Relaxed surfaces of Ta2Te3 (C2/m)

Miller indices refer to the conventional cell with roughly a = 20.5 Å, b = 3.5 Å, c = 12.2 Å, beta = 143.7°. A slab's termination, or an adsorbate's site, needn't be the most stable one. Unless it was free, the lattice is the bulk crystal's, which may come from another functional.

A (001) slab (8 Ta and 12 Te atoms), relaxed in r2SCAN+D4:
20
Lattice="3.5248 0 0 1.7624 10.2883 0 0 0 27.1779" pbc="T T F"
Te 3.525 7.588 7.46
Te 3.525 0.583 8.209
Te 1.762 3.989 8.264
Ta 1.763 6.66 9.418
Ta 3.525 9.167 9.752
Ta 1.763 1.88 10.094
Ta 3.525 4.405 10.381
Te 3.525 7.035 11.537
Te 3.525 0.183 11.63
Te 1.762 3.503 12.338
Te 1.762 7.917 14.84
Te 1.762 0.948 15.548
Te 3.525 4.385 15.641
Ta 3.525 7.015 16.797
Ta 1.762 9.54 17.084
Ta 3.525 2.253 17.426
Ta 1.762 4.76 17.76
Te 1.762 7.431 18.914
Te 1.762 0.548 18.969
Te 3.525 3.832 19.718
